Relaxed point defects in B9C3N8 (R-3m)

Each is one defect in a periodic cell, named by the atoms that it adds and removes. Nearby atoms may have rearranged, and its site needn't be the most stable one. Unless it was free, the lattice is the bulk crystal's, which may come from another functional.

One N vacancy (B54C18N47), relaxed in r2SCAN:
119
Lattice="-7.5475 4.3576 0 22.6426 -4.3576 0 -2.5158 -1.4525 -17.3241" pbc="T T T"
B 12.589 -4.349 -17.262
B 10.073 -2.895 -17.265
C 1.319 -2.141 -17.284
C 3.732 -2.141 -17.264
C 1.319 -0.747 -17.268
C 3.732 -0.748 -17.287
C 2.525 -0.054 -17.291
B -5.022 0.007 -17.256
B -7.538 1.462 -17.258
C -5.022 1.523 -17.283
C 18.93 -5.104 -17.196
C 15.105 -4.41 -17.244
C 7.559 -2.837 -17.165
C 12.589 -2.835 -17.229
C 6.35 -2.141 -17.163
C 8.763 -2.142 -17.212
C 11.382 -2.14 -17.232
C 13.796 -2.14 -17.193
C 6.351 -0.748 -17.216
C 8.764 -0.748 -17.241
B 0.01 0.008 -17.184
B -2.506 1.461 -17.184
C -1.298 -0.748 -17.141
C -2.508 -0.052 -17.14
B 6.287 -2.177 -13.976
B 8.809 -2.18 -13.952
B 13.835 -2.19 -13.951
B -2.522 -0.007 -13.978
B 0.004 -0.009 -13.972
B 15.09 -4.367 -13.939
B 17.614 -4.363 -13.937
N 11.32 -3.635 -13.917
N 13.835 -3.639 -13.92
N 16.351 -3.636 -13.92
B 3.765 -2.179 -13.948
B 11.322 -2.178 -13.94
N 2.511 -1.456 -13.925
N 5.039 -1.484 -13.935
N 7.534 -1.486 -13.938
N 10.064 -1.455 -13.922
N -0.02 -1.435 -13.937
N 12.596 -1.433 -13.936
B 2.51 -0.006 -13.94
B 5.033 -0.008 -13.934
N -3.746 0.727 -13.936
N 1.227 0.726 -13.937
B -6.293 2.178 -13.942
N 17.609 -4.36 -10.429
B 13.835 -3.634 -10.423
B 16.351 -3.634 -10.423
N 6.287 -2.182 -10.429
N 8.803 -2.182 -10.429
N 11.319 -2.182 -10.429
N 13.835 -2.182 -10.43
B 2.513 -1.455 -10.423
B 5.029 -1.455 -10.422
B 7.546 -1.455 -10.422
B 10.061 -1.455 -10.422
B 12.577 -1.456 -10.422
N -2.518 -0.003 -10.429
N -0.002 -0.003 -10.429
N 2.514 -0.003 -10.429
N 5.03 -0.003 -10.429
N 7.545 -0.003 -10.429
B -3.776 0.723 -10.422
B -1.26 0.723 -10.42
B 1.256 0.724 -10.422
B 3.772 0.723 -10.423
N -6.292 2.176 -10.429
N -3.776 2.176 -10.43
B -7.55 2.902 -10.422
B 20.124 -4.358 -6.928
N 16.351 -3.632 -6.936
N 18.866 -3.632 -6.935
B 8.803 -2.179 -6.928
B 11.319 -2.179 -6.928
B 13.835 -2.179 -6.928
B 16.351 -2.179 -6.928
N 5.029 -1.453 -6.936
N 7.545 -1.453 -6.935
N 10.061 -1.453 -6.935
N 12.577 -1.453 -6.935
N 15.093 -1.453 -6.935
B -0.002 0 -6.928
B 2.514 0 -6.928
B 5.029 0 -6.928
B 7.545 0 -6.928
B 10.061 0 -6.928
N -1.26 0.726 -6.935
N 1.256 0.726 -6.935
N 3.771 0.726 -6.936
N 6.287 0.726 -6.936
B -3.776 2.178 -6.928
B -1.26 2.178 -6.928
N -5.034 2.905 -6.935
N 5.028 0 -3.45
B 18.865 -3.632 -3.438
N 11.318 -2.179 -3.445
N 13.833 -2.179 -3.448
N 16.349 -2.179 -3.445
B 7.544 -1.453 -3.435
B 10.06 -1.452 -3.434
B 12.575 -1.453 -3.441
B 15.091 -1.452 -3.438
N -0.004 0 -3.443
N 2.512 0 -3.443
N 7.544 0 -3.444
N 10.059 0 -3.444
N 12.575 0 -3.445
B -1.261 0.726 -3.436
B 1.254 0.726 -3.433
B 3.77 0.726 -3.438
B 6.285 0.726 -3.44
B 8.802 0.726 -3.437
N -3.778 2.179 -3.448
N -1.262 2.179 -3.444
N 1.254 2.179 -3.437
B -5.035 2.905 -3.44
B -2.52 2.905 -3.439
